Relaxed surfaces of LuHfTaO6 (P212121)

Miller indices refer to the conventional cell with roughly a = 11.3 Å, b = 7.5 Å, c = 5.2 Å. A slab's termination, or an adsorbate's site, needn't be the most stable one. Unless it was free, the lattice is the bulk crystal's, which may come from another functional.

A (201) slab (12 Hf, 12 Lu, 72 O and 12 Ta atoms), relaxed in r2SCAN:
108
Lattice="7.5142 0 0 0 15.346 0 0 0 26.7434" pbc="T T F"
O 5.706 0.585 7.726
O 1.715 11.651 7.729
O 4.076 13.391 7.655
O 7.095 13.417 7.921
Hf 3.879 15.176 8.369
Lu 5.685 2.952 8.468
Hf 3.601 11.647 8.508
Ta 7.401 15.211 8.489
Ta 0.084 11.619 8.641
O 1.813 14.952 8.585
O 5.653 11.168 8.705
O 0.151 1.822 8.828
O 7.015 4.544 8.809
O 3.497 9.601 8.787
O 3.62 1.928 8.878
O 4.315 4.692 8.863
O 0.244 9.694 8.915
Lu 1.91 8.325 9.546
Lu 5.572 9.185 9.774
O 1.935 6.069 9.918
O 4.137 7.455 10.301
O 0.539 12.286 10.334
O 3.184 12.401 10.284
O 7.152 15.015 10.312
O 4.15 15.101 10.318
Ta 3.815 5.494 10.408
Hf 7.487 5.451 10.4
O 7.134 7.56 10.425
O 5.618 2.302 10.511
Ta 3.686 1.941 10.797
Hf 0.129 2.001 10.879
Lu 1.906 14.197 10.958
O 1.954 1.076 11.089
O 3.208 3.702 11.256
O 5.586 5.261 11.292
O 0.591 3.806 11.483
O 4.354 9.858 11.498
O 1.827 8.508 11.651
O 6.952 9.946 11.661
O 5.691 12.483 11.77
Lu 5.64 14.745 12.015
Hf 3.829 11.658 12.081
Ta 7.438 11.703 12.195
Ta 0.016 8.079 12.374
Hf 3.714 8.1 12.397
O 3.369 6.092 12.522
O 7.004 1.133 12.601
O 4.261 1.254 12.621
O 1.828 11.287 12.584
O 0.388 13.719 12.594
O 3.379 13.81 12.631
O 0.391 6.233 12.661
O 5.684 7.707 12.917
Lu 1.871 4.591 13.242
Lu 5.628 5.503 13.501
O 1.927 2.386 13.827
O 4.148 3.86 14.083
O 0.504 8.839 14.122
O 3.246 8.961 14.143
O 7.136 11.629 14.112
O 4.145 11.721 14.15
O 7.126 4.002 14.221
O 5.585 14.152 14.159
Hf 7.471 1.993 14.346
Ta 3.773 2.015 14.369
Ta 3.681 13.737 14.549
Lu 1.883 10.695 14.729
Hf 0.072 13.782 14.663
O 1.933 12.956 14.974
O 3.195 0.147 15.082
O 5.584 1.586 15.093
O 0.597 0.236 15.246
O 4.348 6.287 15.261
O 1.829 4.832 15.452
O 6.965 6.392 15.488
O 5.711 9.017 15.654
Lu 5.663 11.243 15.785
Hf 3.886 8.093 15.865
Ta 7.443 8.153 15.946
O 1.861 7.791 16.233
O 3.377 2.534 16.318
Ta 0.058 4.599 16.335
Hf 3.73 4.642 16.344
O 0.38 2.638 16.442
O 0.393 10.338 16.425
O 3.395 10.424 16.431
O 4.296 13.153 16.41
O 6.942 13.039 16.459
O 5.692 4.025 16.825
Lu 1.815 0.908 16.97
Lu 5.668 1.769 17.197
O 4.001 0.399 17.829
O 0.558 5.402 17.881
O 3.258 5.55 17.934
O 7.377 8.166 17.865
O 3.908 8.271 17.915
O 7.254 0.493 17.957
O 1.896 14.272 18.038
Ta 3.841 13.821 18.102
O 5.571 10.488 18.159
Hf 7.358 13.793 18.236
Lu 1.928 7.142 18.275
Ta 3.644 10.228 18.255
Hf 0.122 10.264 18.375
O 3.338 12.022 18.822
O 1.949 9.509 19.017
O 5.472 13.788 19.014
O 0.319 12.048 19.089

A (201) slab (12 Hf, 12 Lu, 72 O and 12 Ta atoms), relaxed in r2SCAN:
108
Lattice="7.5142 0 0 0 15.346 0 0 0 26.3435" pbc="T T F"
O 1.992 9.077 7.66
O 5.569 5.688 7.991
O 5.571 8.612 7.989
Lu 5.623 12.423 7.956
O 3.179 0.73 8.201
O 7.351 3.322 8.23
O 4.181 10.923 8.175
O 7.076 10.987 8.219
O 0.583 0.511 8.272
O 2.008 4.918 8.3
O 4.132 3.408 8.442
Hf 0.043 9.005 8.393
Ta 3.739 9.021 8.444
Hf 7.474 5.251 8.63
Lu 1.886 2.339 8.706
Ta 3.88 5.237 8.746
O 0.481 7.208 9.215
O 3.384 7.211 9.151
O 4.264 13.339 9.288
O 6.999 13.318 9.44
O 5.699 0.519 9.64
O 1.806 11.627 9.605
Lu 5.833 2.687 9.686
Hf 3.737 15.261 9.797
Ta 0.058 15.227 9.872
O 3.516 9.505 10.3
O 0.218 9.553 10.343
Ta 0.081 11.629 10.268
Hf 3.654 11.703 10.281
O 6.954 4.696 10.447
O 0.409 1.848 10.465
O 3.265 1.986 10.549
O 1.851 14.649 10.491
O 4.237 4.946 10.586
O 5.648 11.13 10.651
Lu 1.852 7.868 10.957
Lu 5.594 9.144 11.62
O 1.864 5.854 11.795
O 5.589 2.388 11.955
O 4.067 7.423 12.042
O 0.496 12.195 11.999
O 3.178 12.479 12.016
O 7.2 15.134 12.004
O 7.067 7.466 12.075
O 4.134 15.3 12.061
Hf 7.379 5.38 12.261
Ta 3.729 1.848 12.387
Ta 3.78 5.489 12.375
Hf 0.034 1.804 12.506
Lu 1.897 14.293 12.69
O 1.94 1.171 12.886
O 3.197 3.716 13.047
O 5.533 5.205 13.149
O 0.495 3.7 13.185
O 1.776 8.39 13.194
O 4.252 9.895 13.159
O 6.954 9.879 13.297
O 5.697 12.425 13.458
Lu 5.654 14.649 13.653
Hf 3.791 11.792 13.837
Ta 0.023 8.106 13.968
Ta 7.486 11.748 13.956
Hf 3.622 8.215 14.082
O 6.935 1.116 14.328
O 4.254 1.4 14.345
O 3.31 6.129 14.269
O 0.31 6.172 14.301
O 0.377 13.641 14.283
O 3.443 13.807 14.34
O 1.832 11.207 14.388
O 5.621 7.742 14.549
Lu 1.837 4.452 14.724
Lu 5.609 5.727 15.386
O 1.891 2.465 15.692
O 0.48 8.649 15.757
O 7.022 11.609 15.795
O 3.197 8.9 15.896
O 4.166 11.747 15.879
O 5.608 14.292 15.853
O 3.975 4.043 16.001
O 7.273 4.09 16.044
Hf 7.412 1.893 16.062
Ta 3.838 1.966 16.076
Ta 3.815 13.714 16.472
Hf 7.494 13.681 16.546
O 5.563 1.968 16.739
Lu 2.076 10.908 16.657
O 1.942 13.076 16.703
O 3.242 0.277 16.904
O 0.507 0.256 17.056
O 4.238 6.387 17.129
O 7.141 6.384 17.192
Ta 0.123 8.358 17.597
Lu 5.643 11.256 17.638
Hf 3.717 8.344 17.714
Ta 7.496 4.575 17.899
O 0.375 10.187 17.901
Hf 3.8 4.59 17.951
O 5.765 8.677 18.044
O 3.319 2.608 18.125
O 3.594 10.274 18.113
O 6.937 12.865 18.143
O 4.34 13.084 18.072
O 0.424 2.672 18.169
Lu 1.866 1.172 18.388
O 1.813 4.983 18.354
O 1.812 7.907 18.352
O 5.749 4.518 18.683

A (010) slab (8 Hf, 8 Lu, 48 O and 8 Ta atoms), relaxed in r2SCAN:
72
Lattice="5.1834 0 0 0 11.315 0 0 0 30.3281" pbc="T T F"
O 2.988 1.247 7.647
O 3.441 9.613 7.698
Lu 1.799 10.821 7.94
O 0.596 5.725 8.783
O 4.89 3.099 8.859
O 0.903 8.911 8.865
O 0.076 0.249 9.182
Ta 3.788 1.626 9.264
Hf 4.255 9.607 9.441
Hf 1.652 7.217 9.624
Ta 1.103 4.158 9.76
O 2.144 2.524 9.937
O 2.717 11.103 9.885
O 3.531 7.797 10.041
O 2.647 5.298 10.178
Lu 1.122 0.526 11.325
O 4.384 1.624 11.315
O 0.245 4.455 11.382
O 0.923 7.254 11.461
O 4.961 10.03 11.455
Lu 4.058 6.226 11.574
O 1.823 2.31 12.671
O 3.256 8.093 12.767
O 2.64 11.019 12.891
O 2.548 5.498 13.036
Hf 3.692 1.676 13.204
Ta 4.133 9.796 13.151
Hf 1.077 4.033 13.317
Ta 1.529 7.274 13.455
O 5.149 0.219 13.642
O 0.027 6.035 13.68
O 4.398 3.441 13.829
O 0.684 8.946 13.833
O 3.486 9.723 15.083
Lu 1.527 10.827 15.123
O 2.899 1.316 15.15
O 1.698 4.066 15.245
Lu 3.657 5.169 15.205
O 2.284 6.974 15.178
O 4.499 3.289 16.495
O 0.786 9.099 16.499
O 5.157 0.377 16.649
O 0.035 5.877 16.686
Ta 3.654 1.616 16.873
Hf 4.106 9.69 17.011
Hf 1.491 7.334 17.124
Ta 1.05 4.139 17.177
O 2.636 11.155 17.292
O 2.543 5.362 17.437
O 1.928 2.436 17.561
O 3.361 7.968 17.657
Lu 1.126 0.568 18.754
O 4.26 1.597 18.867
O 0.223 4.373 18.873
O 4.938 10.112 18.946
Lu 4.061 6.183 19.003
O 0.8 7.282 19.013
O 2.536 10.955 20.15
O 1.653 2.139 20.287
O 2.466 5.445 20.443
O 3.04 8.181 20.391
Ta 4.08 9.815 20.568
Hf 3.531 1.559 20.704
Hf 0.929 3.95 20.887
O 5.107 5.906 21.146
Ta 1.395 7.284 21.065
O 4.587 0.067 21.545
O 4.281 3.253 21.463
O 0.294 8.757 21.469
Lu 3.384 5.164 22.388
O 1.742 3.956 22.63
O 2.195 6.904 22.681

A (301) slab (16 Hf, 16 Lu, 96 O and 16 Ta atoms), relaxed in r2SCAN:
144
Lattice="7.5142 0 0 0 19.2311 0 0 0 27.4215" pbc="T T F"
O 2.678 1.492 7.656
O 4.493 9.553 7.67
O 1.707 16.062 7.959
O 4.017 17.823 8.086
O 7.449 4.036 8.201
O 4.179 4.154 8.407
O 7.059 17.74 8.431
O 5.664 6.478 8.477
Lu 2.039 3.215 8.592
O 2.063 5.592 8.62
O 3.483 13.904 8.612
O 0.216 13.924 8.748
Hf 3.613 15.99 8.705
O 5.71 1.025 8.8
O 5.643 15.437 8.84
Ta 0.092 15.848 8.845
Hf 3.649 0.331 8.86
O 1.854 10.215 8.944
Hf 0.032 5.882 8.995
Ta 3.949 5.935 9.096
Lu 1.912 12.5 9.104
Ta 3.829 9.602 9.282
Ta 7.381 0.102 9.35
Lu 5.873 3.135 9.431
Lu 5.506 13.296 9.483
O 1.767 18.913 9.581
Hf 7.511 9.581 9.701
O 3.312 7.728 9.768
O 4.055 11.544 9.752
O 0.57 7.672 9.95
O 7.09 11.613 9.856
O 0.386 2.026 9.954
O 3.337 2.305 10.146
O 5.593 9.189 10.204
O 6.999 4.916 10.626
O 0.567 16.207 10.625
O 3.247 16.364 10.615
O 4.268 5.259 10.814
O 7.06 18.942 11.124
O 4.099 19.148 11.147
O 1.806 12.263 11.221
O 4.377 13.62 11.353
O 5.625 2.29 11.571
O 0.415 9.838 11.632
O 6.973 13.693 11.552
Lu 2.009 18.051 11.592
O 3.393 9.743 11.666
Lu 1.989 8.043 11.791
Ta 3.739 1.757 11.904
Hf 3.679 11.736 11.894
Ta 7.497 11.841 11.899
Hf 0.089 1.814 12.074
O 5.722 16.154 12.099
O 1.933 0.956 12.197
O 1.889 5.829 12.16
Hf 3.85 15.287 12.232
O 5.685 11.245 12.3
Lu 5.486 9.019 12.413
Ta 7.497 15.385 12.374
Hf 7.417 5.318 12.54
Ta 3.755 5.289 12.699
O 4.061 7.287 12.75
O 1.865 14.816 12.669
Lu 5.591 18.33 12.725
O 7.052 7.384 12.779
O 3.242 3.411 12.883
O 0.542 3.46 13.049
O 0.433 17.214 13.124
O 3.449 17.298 13.184
O 5.552 4.913 13.329
O 6.959 0.703 13.626
O 4.282 0.846 13.707
O 0.525 12.098 13.715
O 3.202 12.242 13.796
O 1.795 8.031 14.092
O 7.206 14.877 14.237
O 4.19 14.961 14.297
O 4.299 9.485 14.372
O 6.999 9.534 14.539
O 3.295 5.56 14.642
O 0.304 5.657 14.672
Ta 7.512 7.655 14.723
Lu 1.834 13.846 14.696
O 5.622 17.359 14.752
Hf 3.659 7.626 14.882
Lu 1.729 3.925 15.009
Ta 3.74 16.79 15.048
O 1.928 1.7 15.121
O 5.69 11.988 15.225
Hf 0.093 16.889 15.19
O 5.646 7.115 15.261
Hf 3.846 11.13 15.347
O 1.965 16.022 15.323
Ta 3.74 1.104 15.523
Hf 7.436 1.208 15.527
Ta 7.496 11.188 15.517
Lu 5.746 4.902 15.63
O 4.172 3.106 15.789
O 7.15 3.201 15.755
Lu 5.766 14.124 15.829
O 1.867 10.654 15.851
O 3.216 18.482 15.869
O 0.62 18.556 16.068
O 5.563 0.682 16.201
O 0.342 13.028 16.274
O 3.302 13.234 16.298
O 0.511 7.686 16.607
O 3.242 8.028 16.796
O 7.004 15.812 16.807
O 4.324 15.969 16.796
O 1.836 3.756 17.218
O 7.094 10.639 17.276
O 4.327 5.272 17.472
O 4.143 10.918 17.467
O 3.333 1.331 17.565
O 0.298 1.4 17.669
Hf 3.753 3.363 17.72
O 7.069 5.216 17.654
O 5.524 13.262 17.841
Lu 1.749 18.88 17.939
Lu 2.116 9.81 17.99
Ta 0.072 3.342 18.14
Ta 3.624 12.843 18.071
Lu 5.669 0.444 18.318
Ta 0.192 7.009 18.325
Hf 3.789 7.062 18.426
O 5.611 2.73 18.478
O 1.953 11.92 18.621
Hf 7.406 12.613 18.562
Ta 3.849 16.327 18.577
O 1.886 16.739 18.581
Hf 7.371 16.185 18.716
O 3.973 18.251 18.674
O 5.821 7.352 18.802
Lu 5.796 9.729 18.829
O 7.24 18.271 18.81
O 1.907 6.467 18.945
O 0.421 8.791 19.015
O 3.301 14.435 18.991
O 3.692 8.909 19.22
O 0.26 14.353 19.335
O 5.464 16.113 19.462
O 0.736 3.391 19.751
O 6.435 11.452 19.766

A (101) slab (12 Hf, 12 Lu, 72 O and 12 Ta atoms), relaxed in r2SCAN:
108
Lattice="7.5142 0 0 0 12.4458 0 0 0 29.3525" pbc="T T F"
O 7.023 3.769 8.116
O 4.289 3.916 8.142
Lu 5.633 8.379 8.161
Lu 5.657 2.208 8.314
O 5.682 12.159 8.307
O 4.181 6.967 8.644
O 7.141 7.089 8.745
O 4.19 9.741 8.944
O 0.155 1.199 8.99
O 3.591 1.322 9.04
O 7.026 9.827 9.036
O 1.953 5.334 9.153
Hf 3.855 11.713 9.207
Ta 7.411 11.742 9.267
Hf 7.477 5.118 9.375
Ta 3.815 5.183 9.367
O 1.807 11.447 9.419
O 1.795 8.431 9.621
O 5.596 5.18 10.336
Ta 0.143 8.241 10.415
Hf 3.585 8.298 10.414
O 5.613 2.142 10.456
O 5.657 8.142 10.734
Ta 3.686 1.936 10.9
Hf 0.108 1.99 10.941
O 3.264 3.737 10.852
O 0.528 3.874 10.981
O 7.121 12.046 11.053
O 4.157 12.151 11.069
O 3.434 6.452 11.237
O 0.339 6.597 11.334
O 1.945 1.174 11.386
O 0.505 9.505 11.875
O 3.191 9.632 11.853
Lu 1.898 11.462 11.991
Lu 1.9 5.153 12.236
Lu 5.599 6.225 12.222
O 6.995 1.696 12.841
O 4.267 1.837 12.813
Lu 5.623 12.31 12.813
O 5.686 10.112 13.237
O 4.134 4.814 13.394
O 7.093 4.966 13.477
O 1.919 3.312 13.602
O 0.375 11.547 13.625
O 4.327 7.509 13.7
O 3.393 11.651 13.676
Hf 3.834 9.42 13.772
Ta 7.444 9.478 13.795
O 6.971 7.637 13.869
Hf 7.465 3.039 14.253
Ta 3.786 3.095 14.26
O 1.814 6.17 14.276
O 1.829 9.217 14.333
O 5.586 12.436 15.019
O 5.571 3.037 15.076
Ta 0.029 6.112 15.093
Hf 3.708 6.168 15.1
O 3.214 1.571 15.483
Hf 0.077 12.233 15.581
Ta 3.687 12.176 15.558
O 0.57 1.698 15.652
O 7.151 10.003 15.677
O 4.133 10.106 15.727
O 5.677 5.896 15.75
O 3.336 4.242 15.875
O 0.377 4.394 15.958
O 1.929 11.542 16.116
O 0.51 7.371 16.539
O 3.238 7.512 16.512
Lu 1.866 9.344 16.539
Lu 1.842 2.983 17.13
Lu 5.657 4.055 17.116
Lu 5.655 10.192 17.362
O 6.948 12.022 17.499
O 4.262 12.148 17.478
O 4.096 2.61 18.018
O 5.703 8.034 17.967
O 7.191 2.756 18.116
O 0.4 9.502 18.284
O 3.364 9.607 18.299
O 4.285 5.334 18.371
Hf 3.865 7.218 18.411
O 7.021 5.471 18.501
Ta 7.443 7.272 18.452
O 1.9 1.066 18.618
Hf 7.342 0.91 18.939
Ta 3.9 0.966 18.937
O 1.856 7.066 18.897
O 1.839 4.027 19.016
O 5.552 0.776 19.732
O 5.564 10.206 19.933
Ta 0.058 4.024 19.986
Hf 3.72 4.09 19.978
Hf 0.098 9.94 20.145
Ta 3.654 9.912 20.086
O 5.71 3.873 20.2
O 7.348 7.885 20.312
O 3.269 11.826 20.316
O 3.912 8.008 20.363
O 0.433 11.913 20.409
O 3.384 2.119 20.608
O 0.424 2.24 20.708
Lu 1.9 7 21.038
O 1.925 9.494 21.045
Lu 1.876 0.829 21.192
O 0.531 5.292 21.21
O 3.266 5.438 21.236

A (100) slab (8 Hf, 8 Lu, 48 O and 8 Ta atoms), relaxed in r2SCAN:
72
Lattice="9.1285 0 0 3.2421 8.5334 0 0 0 26.9251" pbc="T T F"
O 4.566 6.063 7.718
O 6.233 3.779 7.766
O 11.058 7.273 8.12
O 1.578 0.276 8.479
O 8.004 2.001 8.52
O 8.882 4.74 8.499
O 4.705 1.254 8.609
Lu 4.356 4.068 8.615
Lu 6.701 0.413 8.79
Ta 3.796 7.245 8.848
Ta 7.487 3.638 9.098
Hf 10.169 5.789 9.518
Hf 3.065 0.985 9.587
O 2.982 5.483 9.611
O 2.948 2.908 9.97
O 9.138 7.39 10.064
O 5.758 4.297 10.227
O 8.429 0.055 10.327
O 4.939 7.003 10.505
O 7.977 3.006 11.018
O 9.988 4.771 11.236
O 3.593 0.288 11.348
Ta 5.446 5.586 11.679
Ta 8.41 1.251 11.764
O 1.218 1.759 11.785
O 7.356 6.025 11.774
Hf 2.365 3.558 11.86
Hf 8.484 7.759 11.94
O 6.429 0.918 11.984
O 3.602 5.126 12.198
Lu 8.464 4.456 12.93
O 6.046 4.135 13.049
Lu 2.288 0.347 13.152
O 12.2 8.44 13.167
O 9.657 6.768 13.282
O 3.491 2.488 13.374
O 5.257 6.668 13.451
O 8.073 2.321 13.626
O 10.586 4.152 13.722
Lu 5.697 2.017 13.752
O 7.676 8.448 13.794
Lu 2.622 6.313 13.912
O 1.444 1.6 14.735
O 7.743 5.654 14.768
Hf 5.753 5.181 14.854
O 6.634 0.482 15.126
Hf 8.684 0.941 15.081
Ta 2.581 3.153 15.136
O 3.704 4.747 15.058
Ta 8.749 7.355 15.138
O 6.093 3.291 15.544
O 3.47 7.603 15.6
O 10.232 6.352 15.879
O 3.705 2.098 16.296
O 1.509 3.851 16.641
O 7.616 7.801 16.557
O 5.637 5.908 16.752
O 8.294 1.729 16.954
O 1.587 0.793 17.237
Hf 6.541 2.545 17.307
Hf 4.465 7.394 17.332
Ta 10.626 5.665 17.799
Ta 3.543 0.952 17.956
Lu 7.322 6.109 18.121
Lu 9.925 2.592 18.243
O 7.352 3.964 18.318
O 5.357 1.357 18.358
O 3.046 6.553 18.371
O 9.282 6.74 18.371
O 6.138 7.743 18.736
O 2.735 2.098 19.098
O 10.295 4.44 19.123

A (301) slab (16 Hf, 16 Lu, 96 O and 16 Ta atoms), relaxed in r2SCAN:
144
Lattice="7.5142 0 0 0 19.2311 0 0 0 27.5648" pbc="T T F"
O 0.987 1.397 7.787
O 7.285 8.147 7.995
O 1.783 16.076 8.041
O 7.099 4.248 8.221
O 4.194 17.813 8.32
O 3.742 4.047 8.447
O 5.2 6.418 8.414
O 7.236 17.846 8.485
Lu 1.472 3.33 8.57
O 1.746 5.721 8.552
O 3.557 13.883 8.708
O 0.285 13.969 8.821
Hf 3.647 15.968 8.812
O 5.784 1.125 8.947
Hf 7.275 6.26 8.862
O 5.712 15.454 8.906
Ta 0.129 15.943 8.911
O 1.987 10.15 9.035
Ta 0.149 0.364 9.09
Ta 3.61 5.821 9.098
Lu 1.932 12.512 9.154
Hf 3.983 0.182 9.384
Hf 0.028 9.332 9.481
Lu 5.676 3.293 9.606
Lu 5.644 13.312 9.569
O 1.969 19.015 9.696
O 4.131 11.501 9.811
O 7.181 11.52 9.846
O 3.157 7.712 9.946
Ta 3.695 9.561 9.898
O 0.381 2.34 10.146
O 3.487 2.143 10.221
O 5.545 9.16 10.174
O 0.441 7.578 10.364
O 6.833 5.1 10.623
O 0.551 16.222 10.708
O 3.212 16.396 10.692
O 4.137 5.109 10.794
O 7.283 19.116 11.142
O 1.858 12.24 11.26
O 4.266 19.082 11.313
O 4.391 13.697 11.418
O 6.982 13.643 11.553
O 3.314 9.78 11.718
Lu 1.858 18.095 11.673
O 5.637 2.366 11.753
O 0.37 9.794 11.769
Ta 0.046 11.693 11.87
Lu 1.773 8.021 12.029
Hf 3.756 11.914 11.999
Hf 0.11 1.794 12.091
Ta 3.765 1.849 12.112
O 5.73 16.132 12.153
O 2.01 0.991 12.32
O 1.866 5.83 12.252
O 5.677 11.225 12.314
Hf 3.831 15.386 12.325
Ta 7.491 15.274 12.433
Hf 7.385 5.293 12.472
Lu 5.635 9.024 12.634
Ta 3.769 5.437 12.663
O 4.067 7.338 12.742
O 1.861 14.794 12.747
Lu 5.782 18.304 12.733
O 7.094 7.352 12.924
O 3.223 3.478 12.98
O 0.536 3.487 13.13
O 0.383 17.186 13.187
O 5.538 4.954 13.304
O 3.399 17.318 13.273
O 7.008 0.665 13.713
O 0.55 12.024 13.721
O 4.307 0.921 13.844
O 3.251 12.28 13.852
O 1.781 7.991 14.261
O 7.156 14.857 14.292
O 4.293 9.457 14.435
O 4.14 14.989 14.378
O 3.336 5.592 14.641
O 6.98 9.467 14.584
O 0.31 5.606 14.823
Lu 2.025 13.872 14.832
O 5.618 17.381 14.817
Lu 1.878 3.921 14.931
Ta 0.012 7.507 14.902
Hf 3.628 7.651 15.093
Ta 3.734 16.902 15.132
O 5.767 11.954 15.245
Hf 0.074 16.79 15.239
O 1.92 1.719 15.251
O 5.623 7.114 15.313
O 1.973 16.044 15.412
Lu 5.53 4.923 15.535
Ta 0.008 11.095 15.452
Hf 3.867 11.15 15.474
Hf 7.513 1.03 15.565
Ta 3.803 1.251 15.694
O 4.127 3.15 15.796
O 7.071 3.165 15.847
O 1.88 10.578 15.812
Lu 5.615 14.08 15.892
O 3.225 18.533 16.012
O 0.634 18.479 16.147
O 5.615 0.704 16.305
O 0.509 13.094 16.251
O 3.526 13.059 16.423
O 0.38 7.835 16.771
O 3.076 7.844 16.942
O 6.969 15.779 16.873
O 4.308 15.954 16.856
O 4.198 5.367 17.201
O 7.244 10.801 17.344
O 1.787 3.784 17.391
O 4.138 10.605 17.419
O 6.914 5.232 17.619
O 3.424 1.424 17.718
Ta 7.452 3.383 17.667
O 0.374 1.443 17.753
O 5.726 13.16 17.868
Lu 1.919 9.651 17.959
Lu 1.887 18.863 17.995
Hf 3.785 3.613 18.084
Hf 0.226 12.762 18.18
Lu 5.689 0.433 18.411
O 5.744 2.794 18.529
Ta 7.367 7.124 18.466
Ta 3.907 12.58 18.475
O 2.027 11.82 18.617
Hf 3.518 6.684 18.703
Ta 3.886 16.233 18.654
O 1.955 16.722 18.658
O 4.043 18.206 18.744
Hf 7.404 16.208 18.753
O 7.314 18.293 18.856
O 5.503 7.223 19.013
Lu 5.229 9.614 18.994
O 7.499 8.897 19.118
O 3.479 14.329 19.08
O 1.443 6.526 19.151
O 0.437 14.362 19.244
O 3.342 8.696 19.344
O 5.54 16.099 19.524
O 3.528 4.797 19.57
O 4.744 11.547 19.777

A (201) slab (20 Hf, 20 Lu, 120 O and 20 Ta atoms), relaxed in r2SCAN with the first 72 atoms held:
180
Lattice="7.5142 0 0 0 15.346 0 0 0 34.3871" pbc="T T F"
Lu 5.607 5.568 13.553
O 1.908 2.384 13.904
O 4.086 3.906 14.126
O 0.529 8.756 14.111
O 3.215 8.97 14.141
O 7.185 11.62 14.08
O 7.13 4.005 14.235
O 4.141 11.738 14.169
O 5.606 14.173 14.16
Hf 7.435 1.929 14.364
Ta 3.788 1.988 14.375
Ta 3.726 13.739 14.596
Hf 0.079 13.754 14.654
Lu 1.907 10.743 14.78
O 1.958 12.983 14.952
O 3.228 0.185 15.092
O 5.556 1.699 15.158
O 0.542 0.234 15.302
O 4.299 6.359 15.264
O 1.799 4.893 15.407
O 6.985 6.407 15.474
O 5.715 8.955 15.614
Lu 5.664 11.195 15.786
Hf 3.836 8.184 15.912
Ta 7.483 8.2 15.97
Ta 0.031 4.604 16.191
Hf 3.678 4.663 16.201
O 3.373 2.587 16.33
O 0.329 2.686 16.44
O 1.849 7.765 16.405
O 0.384 10.2 16.396
O 6.973 12.968 16.424
O 3.428 10.318 16.485
O 4.286 13.182 16.454
O 5.665 4.208 16.661
Lu 1.85 1.025 17.013
Lu 5.607 2.066 17.375
O 1.908 14.228 17.726
O 4.086 0.404 17.947
O 0.529 5.255 17.933
O 7.185 8.119 17.902
O 3.215 5.468 17.963
O 4.141 8.237 17.991
O 5.606 10.671 17.982
O 7.13 0.503 18.057
Ta 3.788 13.832 18.197
Hf 7.435 13.773 18.186
Ta 3.726 10.237 18.417
Hf 0.079 10.253 18.475
Lu 1.907 7.242 18.602
O 1.958 9.481 18.773
O 3.228 12.03 18.913
O 5.556 13.544 18.98
O 4.299 2.857 19.086
O 0.542 12.078 19.123
O 1.799 1.391 19.229
O 6.985 2.905 19.296
O 5.715 5.454 19.436
Lu 5.664 7.693 19.607
Hf 3.836 4.682 19.734
Ta 7.483 4.698 19.792
Ta 0.031 1.103 20.012
Hf 3.678 1.162 20.023
O 1.849 4.264 20.227
O 0.384 6.698 20.218
O 6.973 9.467 20.246
O 3.373 14.432 20.152
O 3.428 6.816 20.307
O 4.286 9.68 20.276
O 0.329 14.531 20.262
O 5.665 0.707 20.483
Lu 1.85 12.869 20.834
O 5.706 0.585 7.728
O 1.729 11.652 7.726
O 4.083 13.39 7.664
O 7.1 13.414 7.915
Hf 3.878 15.175 8.367
Lu 5.687 2.954 8.469
Hf 3.611 11.642 8.519
Ta 7.402 15.204 8.487
Ta 0.096 11.612 8.633
O 1.815 14.958 8.577
O 5.662 11.164 8.708
O 0.15 1.819 8.835
O 7.01 4.545 8.806
O 3.5 9.599 8.794
O 3.612 1.933 8.878
O 4.317 4.684 8.884
O 0.254 9.691 8.905
Lu 1.911 8.308 9.537
Lu 5.579 9.181 9.782
O 1.933 6.048 9.942
O 4.136 7.453 10.297
O 0.563 12.285 10.32
O 3.204 12.404 10.296
O 7.151 15.012 10.311
O 4.147 15.111 10.32
Hf 7.474 5.446 10.405
Ta 3.824 5.502 10.425
O 7.136 7.546 10.404
O 5.613 2.3 10.513
Ta 3.682 1.946 10.789
Hf 0.12 1.979 10.879
Lu 1.928 14.193 10.979
O 1.955 1.075 11.105
O 3.2 3.7 11.279
O 5.582 5.257 11.324
O 0.581 3.783 11.478
O 4.362 9.861 11.507
O 1.828 8.501 11.633
O 6.968 9.933 11.65
O 5.713 12.471 11.772
Lu 5.635 14.714 12.006
Hf 3.844 11.665 12.096
Ta 7.472 11.686 12.177
Ta 0.025 8.065 12.369
Hf 3.704 8.116 12.408
O 3.369 6.1 12.53
O 6.99 1.11 12.609
O 4.264 1.279 12.631
O 0.383 6.213 12.646
O 1.852 11.277 12.586
O 0.405 13.714 12.583
O 3.416 13.818 12.647
O 5.682 7.716 12.892
Lu 1.874 4.562 13.181
Lu 5.631 13.875 21.207
O 1.925 10.72 21.496
O 7.173 4.619 21.74
O 4.14 12.224 21.741
O 0.507 1.811 21.756
O 3.233 1.981 21.778
O 4.162 4.723 21.805
O 5.609 7.159 21.802
O 7.126 12.337 21.857
Hf 7.461 10.321 21.979
Ta 3.782 10.372 22.018
Ta 3.715 6.75 22.211
Hf 0.086 6.772 22.291
Lu 1.878 3.723 22.381
O 1.956 5.965 22.615
O 3.211 8.504 22.737
O 5.585 9.935 22.754
O 0.605 8.576 22.881
O 4.338 14.653 22.909
O 1.825 13.18 23.063
O 6.957 14.736 23.108
O 5.712 2.016 23.282
Lu 5.685 4.243 23.408
Hf 3.877 1.112 23.508
Ta 7.439 1.145 23.598
O 1.856 0.79 23.875
O 3.379 10.891 23.983
Ta 0.067 12.935 23.962
Hf 3.717 12.99 23.982
O 0.39 3.325 24.067
O 3.393 3.424 24.076
O 6.961 6.032 24.092
O 4.32 6.152 24.067
O 0.379 10.984 24.09
O 5.691 12.388 24.445
Lu 1.822 9.256 24.605
Lu 5.668 10.129 24.85
O 7.369 1.158 25.509
O 4.011 8.745 25.482
O 0.56 13.753 25.504
O 3.907 1.271 25.552
O 7.257 8.837 25.593
O 3.253 13.892 25.581
O 1.905 7.272 25.68
O 5.572 3.478 25.81
Ta 3.853 6.825 25.754
Lu 1.93 0.137 25.918
Ta 3.645 3.232 25.9
Hf 7.369 6.795 25.868
Hf 0.121 3.262 26.02
O 3.343 5.022 26.472
O 1.949 2.506 26.659
O 0.326 5.047 26.723
O 5.486 6.785 26.662
